Relaxed structures: Fm-3m ZrN(100) on C2/m TiO(20-1)

8 cells of ZrN(100) on 3 of TiO(20-1), with [010] along [132]; the film is strained by −3.2% and −4.4% in the plane and +1.3% along its normal. The learned potential PET-MAD placed the film on the substrate, for up to three pairs of terminations. DFT then relaxed up to 6 Å on each side of the interface, with the rest of the substrate held and the rest of the film rigid, and the same atoms of each slab alone.

The interface (48 N, 45 O, 45 Ti and 48 Zr atoms), relaxed in r2SCAN+rVV10:
186
Lattice="6.1924 6.2722 0 -6.1924 6.2722 0 0 0 38.4" pbc="T T F"
O -2.071 4.112 6.843
O 2.057 4.112 6.843
O -0.007 10.384 6.843
O -0.009 1.949 6.86
O -2.073 8.221 6.86
O 2.056 8.221 6.86
Ti -0.007 4.067 7.249
Ti -2.076 6.131 7.171
Ti 2.052 6.131 7.171
Ti -4.14 8.298 7.189
Ti -0.012 8.298 7.189
Ti 4.117 8.298 7.189
Ti -2.071 10.34 7.249
Ti 2.057 10.34 7.249
Ti -0.012 12.403 7.171
Ti -4.133 6.106 9.043
Ti -0.005 6.106 9.043
Ti 4.124 6.106 9.043
Ti 0 2.046 9.092
Ti -2.064 8.319 9.092
Ti 2.064 8.319 9.092
O -0.01 4.082 9.182
O -2.069 6.196 9.182
O 2.059 6.196 9.182
O -4.128 8.246 9.187
O 0 8.246 9.187
O 4.128 8.246 9.187
O -2.074 10.354 9.182
O 2.054 10.354 9.182
O -0.005 12.468 9.182
Ti 0.001 4.036 11.207
O -4.128 6.154 11.176
Ti -2.063 6.209 11.241
O 0.001 6.154 11.176
Ti 2.066 6.209 11.241
O 4.129 6.154 11.176
Ti -4.134 8.256 11.227
Ti -0.006 8.256 11.227
Ti 4.122 8.256 11.227
Ti -2.063 10.308 11.207
Ti 2.065 10.308 11.207
Ti 0.001 12.482 11.241
O -2.065 4.091 11.297
O 2.063 4.091 11.297
O -0.001 10.364 11.297
Ti -2.067 8.178 13.134
Ti 2.063 8.173 13.116
Ti 0.002 1.901 13.156
O 2.064 10.306 13.242
O -2.063 2.105 13.278
O 2.062 2.115 13.287
O 0.002 4.036 13.275
O -2.067 6.202 13.266
O 2.06 6.207 13.268
O -0.003 8.378 13.273
O -2.068 10.309 13.266
O 0 12.472 13.273
Ti -2.057 4.218 13.419
Ti 2.061 4.233 13.422
Ti -0.007 10.49 13.418
O 2.064 8.311 15.23
O 0.009 2.041 15.3
Ti -0.008 4.16 15.336
Ti -2.09 6.19 15.292
Ti 2.065 6.206 15.334
O -2.065 8.317 15.256
Ti -2.057 10.441 15.318
Ti 2.064 10.424 15.279
Ti 0.011 12.465 15.302
Ti -2.065 2.134 15.37
Ti 2.073 2.182 15.386
O -4.131 6.288 15.393
O 0.007 6.254 15.378
O 4.115 6.263 15.378
Ti -0.002 8.403 15.359
O 2.072 6.064 17.24
Ti -0.031 10.258 17.233
Ti -2.016 3.966 17.291
O -4.134 4.297 17.252
Ti 2.053 4.011 17.375
O 0.029 4.356 17.433
O 4.091 4.359 17.403
O -2.172 6.031 17.368
Ti -0.26 6.447 17.443
O -3.943 8.319 17.444
O 0.071 12.331 17.412
Ti -4.157 6.393 17.512
Ti 4.315 6.43 17.466
O 0.093 8.339 17.465
O 3.962 8.322 17.464
N 1.924 3.583 19.715
Zr 0.389 5.124 19.739
Zr 3.473 5.136 19.735
N -4.275 6.733 19.707
Zr -2.74 8.3 19.7
Zr 0.392 8.31 19.695
Zr 3.459 8.299 19.672
Zr 0.374 2.026 19.829
N -1.192 3.579 19.822
Zr -2.721 5.185 19.77
N -1.14 6.748 19.772
N 4.997 6.74 19.762
Zr 0.376 11.467 19.792
N 1.929 6.75 19.944
N -1.164 9.84 19.872
N 1.927 9.857 19.918
N 0.365 2.026 22.044
N -2.716 5.164 22.05
N 0.377 5.163 22.048
N 3.474 5.162 22.046
Zr -4.263 6.736 22.042
N -2.712 8.296 22.003
N 0.378 8.299 22.046
N 3.473 8.297 22.038
Zr -1.179 3.594 22.15
Zr 1.929 3.592 22.119
Zr -1.161 6.736 22.118
Zr 1.924 6.731 22.14
Zr 5.008 6.732 22.118
Zr -1.168 9.857 22.147
Zr 1.925 9.861 22.147
N 0.374 11.432 22.061
Zr 0.377 2.026 24.449
N -1.171 3.594 24.449
N 1.925 3.594 24.449
Zr -2.719 5.162 24.449
Zr 0.377 5.162 24.449
Zr 3.473 5.162 24.449
N -4.267 6.73 24.449
N -1.171 6.73 24.449
N 1.925 6.73 24.449
N 5.021 6.73 24.449
Zr -2.719 8.298 24.449
Zr 0.377 8.298 24.449
Zr 3.473 8.298 24.449
N -1.171 9.866 24.449
N 1.925 9.866 24.449
Zr 0.377 11.434 24.449
N 0.377 2.026 26.768
Zr -1.171 3.594 26.768
Zr 1.925 3.594 26.768
N -2.719 5.162 26.768
N 0.377 5.162 26.768
N 3.473 5.162 26.768
Zr -4.267 6.73 26.768
Zr -1.171 6.73 26.768
Zr 1.925 6.73 26.768
Zr 5.021 6.73 26.768
N -2.719 8.298 26.768
N 0.377 8.298 26.768
N 3.473 8.298 26.768
Zr -1.171 9.866 26.768
Zr 1.925 9.866 26.768
N 0.377 11.434 26.768
Zr 0.376 2.024 29.068
N -1.17 3.592 29.106
N 1.926 3.592 29.106
Zr -2.72 5.16 29.068
Zr 0.376 5.16 29.068
Zr 3.472 5.16 29.068
N -4.266 6.729 29.106
N -1.17 6.729 29.106
N 1.926 6.729 29.106
N 5.022 6.729 29.106
Zr -2.72 8.296 29.068
Zr 0.376 8.296 29.068
Zr 3.472 8.296 29.068
N -1.17 9.865 29.106
N 1.926 9.865 29.106
Zr 0.376 11.432 29.068
Zr -1.17 3.594 31.289
Zr 1.926 3.594 31.289
Zr -4.267 6.73 31.289
Zr -1.17 6.73 31.289
Zr 1.926 6.73 31.289
Zr 5.022 6.73 31.289
Zr -1.17 9.866 31.289
Zr 1.926 9.866 31.289
N 0.379 2.027 31.528
N -2.717 5.163 31.528
N 0.38 5.163 31.528
N 3.476 5.163 31.528
N -2.717 8.299 31.528
N 0.38 8.299 31.528
N 3.476 8.299 31.528
N 0.38 11.435 31.528

The strained slab of Fm-3m ZrN(100) alone (48 N and 48 Zr atoms), relaxed in r2SCAN+rVV10:
96
Lattice="6.1924 6.2722 0 -6.1924 6.2722 0 0 0 25.6" pbc="T T F"
N -1.108 3.493 6.894
N 1.988 3.493 6.894
N -4.204 6.629 6.894
N -1.108 6.629 6.894
N 1.988 6.629 6.894
N 5.084 6.629 6.894
N -1.108 9.765 6.894
N 1.988 9.765 6.894
Zr 0.44 1.925 7.05
Zr -2.656 5.061 7.05
Zr 0.44 5.061 7.05
Zr 3.536 5.061 7.05
Zr -2.656 8.197 7.05
Zr 0.44 8.197 7.05
Zr 3.536 8.197 7.05
Zr 0.44 11.333 7.05
N 0.439 1.924 9.318
Zr -1.109 3.493 9.293
Zr 1.987 3.493 9.293
N -2.657 5.061 9.318
N 0.439 5.061 9.318
N 3.535 5.061 9.318
Zr -4.206 6.629 9.293
Zr -1.109 6.629 9.293
Zr 1.987 6.629 9.293
Zr 5.083 6.629 9.293
N -2.658 8.197 9.318
N 0.439 8.197 9.318
N 3.535 8.197 9.318
Zr -1.109 9.765 9.293
Zr 1.987 9.765 9.293
N 0.439 11.333 9.318
Zr 0.438 1.924 11.64
N -1.11 3.492 11.64
N 1.986 3.492 11.64
Zr -2.658 5.06 11.64
Zr 0.438 5.06 11.64
Zr 3.534 5.06 11.64
N -4.206 6.628 11.64
N -1.11 6.628 11.64
N 1.987 6.628 11.64
N 5.083 6.628 11.64
Zr -2.658 8.196 11.64
Zr 0.438 8.196 11.64
Zr 3.534 8.196 11.64
N -1.11 9.764 11.64
N 1.986 9.764 11.64
Zr 0.438 11.332 11.64
N 0.438 1.924 13.959
Zr -1.11 3.492 13.959
Zr 1.986 3.492 13.959
N -2.658 5.06 13.959
N 0.438 5.06 13.959
N 3.534 5.06 13.959
Zr -4.206 6.628 13.959
Zr -1.11 6.628 13.959
Zr 1.987 6.628 13.959
Zr 5.083 6.628 13.959
N -2.658 8.196 13.959
N 0.438 8.196 13.959
N 3.534 8.196 13.959
Zr -1.11 9.764 13.959
Zr 1.986 9.764 13.959
N 0.438 11.332 13.959
Zr 0.437 1.922 16.259
N -1.109 3.491 16.297
N 1.987 3.491 16.297
Zr -2.659 5.059 16.259
Zr 0.437 5.059 16.259
Zr 3.533 5.059 16.259
N -4.205 6.627 16.297
N -1.109 6.627 16.297
N 1.987 6.627 16.297
N 5.083 6.627 16.297
Zr -2.659 8.195 16.259
Zr 0.437 8.195 16.259
Zr 3.533 8.195 16.259
N -1.109 9.763 16.297
N 1.987 9.763 16.297
Zr 0.437 11.331 16.259
Zr -1.109 3.492 18.48
Zr 1.987 3.492 18.48
Zr -4.205 6.628 18.48
Zr -1.109 6.628 18.48
Zr 1.987 6.628 18.48
Zr 5.083 6.628 18.48
Zr -1.109 9.764 18.48
Zr 1.987 9.764 18.48
N 0.441 1.925 18.719
N -2.655 5.061 18.719
N 0.441 5.061 18.719
N 3.537 5.061 18.719
N -2.655 8.197 18.719
N 0.441 8.197 18.719
N 3.537 8.197 18.719
N 0.441 11.333 18.719

The interface (48 N, 45 O, 45 Ti and 48 Zr atoms), relaxed in r2SCAN+rVV10:
186
Lattice="6.1924 6.2722 0 -6.1924 6.2722 0 0 0 38.4" pbc="T T F"
O -0.006 0.028 6.85
O -0.009 4.126 6.88
O -2.07 6.3 6.85
O 2.058 6.3 6.85
O -4.132 8.132 6.861
O -0.004 8.132 6.861
O 4.125 8.132 6.861
O -2.073 10.398 6.88
O 2.055 10.398 6.88
Ti -0.006 2.164 6.992
Ti -4.133 6.035 6.955
Ti -0.005 6.035 6.955
Ti 4.124 6.035 6.955
Ti -2.07 8.437 6.992
Ti 2.058 8.437 6.992
Ti -0.002 4.051 8.923
O -4.131 6.194 8.925
Ti -2.068 6.241 8.936
O -0.003 6.194 8.925
Ti 2.061 6.241 8.936
O 4.125 6.194 8.925
Ti -4.133 8.326 8.92
Ti -0.004 8.326 8.92
Ti 4.124 8.326 8.92
Ti -2.067 10.323 8.923
Ti 2.062 10.323 8.923
Ti -0.004 12.513 8.936
O -2.067 4.139 9.01
O 2.061 4.139 9.01
O -0.003 10.411 9.01
Ti -0.003 1.941 10.886
Ti -2.067 8.213 10.886
Ti 2.061 8.213 10.886
O 0 4.072 11.007
O -2.071 6.206 11.009
O 2.058 6.206 11.009
O -4.131 8.341 11.001
O -0.003 8.341 11.001
O 4.125 8.341 11.001
O -2.064 10.344 11.007
O 2.064 10.344 11.007
O -0.007 12.478 11.009
Ti -2.064 4.197 11.117
Ti 2.064 4.197 11.117
Ti 0 10.469 11.117
O 0.007 2.016 12.994
Ti 2.064 2.119 13.037
Ti 0.006 4.132 13.024
Ti -2.066 6.204 13.014
Ti 2.057 6.169 13.045
O -2.066 8.319 13.003
O 2.054 8.288 12.994
Ti 4.126 8.336 13.039
Ti -0.004 8.392 13.037
Ti 2.055 10.404 13.024
Ti 0.003 12.441 13.045
O -4.136 6.247 13.119
O 0.003 6.248 13.12
O 4.126 6.231 13.133
Ti -2.066 10.415 13.066
Ti -2.066 4.047 14.9
O -4.113 4.252 15.041
O -0.02 4.253 15.042
O -4.111 8.346 15.044
O -0.022 8.346 15.044
Ti 2.062 4.099 15.096
O 4.126 4.312 15.142
O 4.126 8.335 15.086
Ti -0.003 10.371 15.096
O -2.067 6.152 15.192
O 2.03 6.184 15.218
Ti -4.089 6.372 15.248
Ti -0.044 6.372 15.248
O 0.03 12.456 15.218
Ti 4.126 6.396 15.252
Ti 2.148 2.241 16.982
Ti -0.062 3.967 17.017
O -2.067 4.083 16.974
Ti -0.089 8.513 16.982
Ti 2.122 10.239 17.017
Ti 4.126 8.272 17.105
O -2.067 8.353 17.142
Ti -2.067 10.39 17.177
O 2.029 4.282 17.324
O 0.03 10.554 17.324
O 0.025 1.991 17.444
Ti -5.552 6.279 17.448
Ti -2.068 6.269 17.43
Ti 1.418 6.28 17.448
O 2.034 8.264 17.444
Zr -0.542 1.644 19.713
Zr 2.608 4.752 19.687
N -2.068 6.324 19.678
Zr 2.598 7.917 19.713
Zr -0.552 11.025 19.688
N -5.207 6.333 19.793
N 1.071 6.333 19.793
N -2.068 3.239 19.858
N 1.038 3.196 19.937
Zr -3.632 4.793 19.858
Zr -0.504 4.793 19.858
Zr -3.618 7.868 19.895
Zr -0.519 7.868 19.894
N -2.068 9.425 19.852
N 1.018 9.468 19.937
N 4.124 6.333 20.071
N -0.521 1.638 22.104
N 2.578 4.756 22.099
Zr -2.068 6.328 22.135
N 2.577 7.911 22.104
N -0.522 11.028 22.099
Zr -2.068 3.187 22.17
Zr 1.026 3.199 22.202
N -3.622 4.764 22.161
N -0.515 4.764 22.161
Zr -5.193 6.331 22.169
Zr 1.056 6.331 22.169
Zr 4.124 6.336 22.203
N -3.624 7.902 22.15
N -0.512 7.902 22.15
Zr -2.068 9.48 22.189
Zr 1.03 9.471 22.202
Zr -0.52 1.63 24.523
N -2.068 3.198 24.523
N 1.028 3.198 24.523
Zr -3.616 4.766 24.523
Zr -0.52 4.766 24.523
Zr 2.576 4.766 24.523
N -5.165 6.334 24.523
N -2.068 6.334 24.523
N 1.028 6.334 24.523
N 4.124 6.334 24.523
Zr -3.616 7.902 24.523
Zr -0.52 7.902 24.523
Zr 2.576 7.902 24.523
N -2.068 9.47 24.523
N 1.028 9.47 24.523
Zr -0.52 11.038 24.523
N -0.52 1.63 26.842
Zr -2.068 3.198 26.842
Zr 1.028 3.198 26.842
N -3.616 4.766 26.842
N -0.52 4.766 26.842
N 2.576 4.766 26.842
Zr -5.165 6.334 26.842
Zr -2.068 6.334 26.842
Zr 1.028 6.334 26.842
Zr 4.124 6.334 26.842
N -3.616 7.902 26.842
N -0.52 7.902 26.842
N 2.576 7.902 26.842
Zr -2.068 9.47 26.842
Zr 1.028 9.47 26.842
N -0.52 11.038 26.842
Zr -0.521 1.628 29.142
Zr -3.617 4.764 29.142
Zr -0.521 4.764 29.142
Zr 2.575 4.764 29.142
Zr -3.617 7.9 29.142
Zr -0.521 7.9 29.142
Zr 2.575 7.9 29.142
Zr -0.521 11.036 29.142
N -2.067 3.196 29.18
N 1.029 3.196 29.18
N -5.164 6.333 29.18
N -2.067 6.333 29.18
N 1.029 6.332 29.18
N 4.125 6.333 29.18
N -2.067 9.469 29.18
N 1.029 9.469 29.18
Zr -2.067 3.198 31.363
Zr 1.029 3.198 31.363
Zr -5.164 6.334 31.363
Zr -2.067 6.334 31.363
Zr 1.029 6.334 31.363
Zr 4.125 6.334 31.363
Zr -2.067 9.47 31.363
Zr 1.029 9.47 31.363
N -0.518 1.631 31.602
N -3.614 4.767 31.602
N -0.518 4.767 31.602
N 2.579 4.767 31.602
N -3.614 7.903 31.602
N -0.518 7.903 31.602
N 2.579 7.903 31.602
N -0.518 11.039 31.602
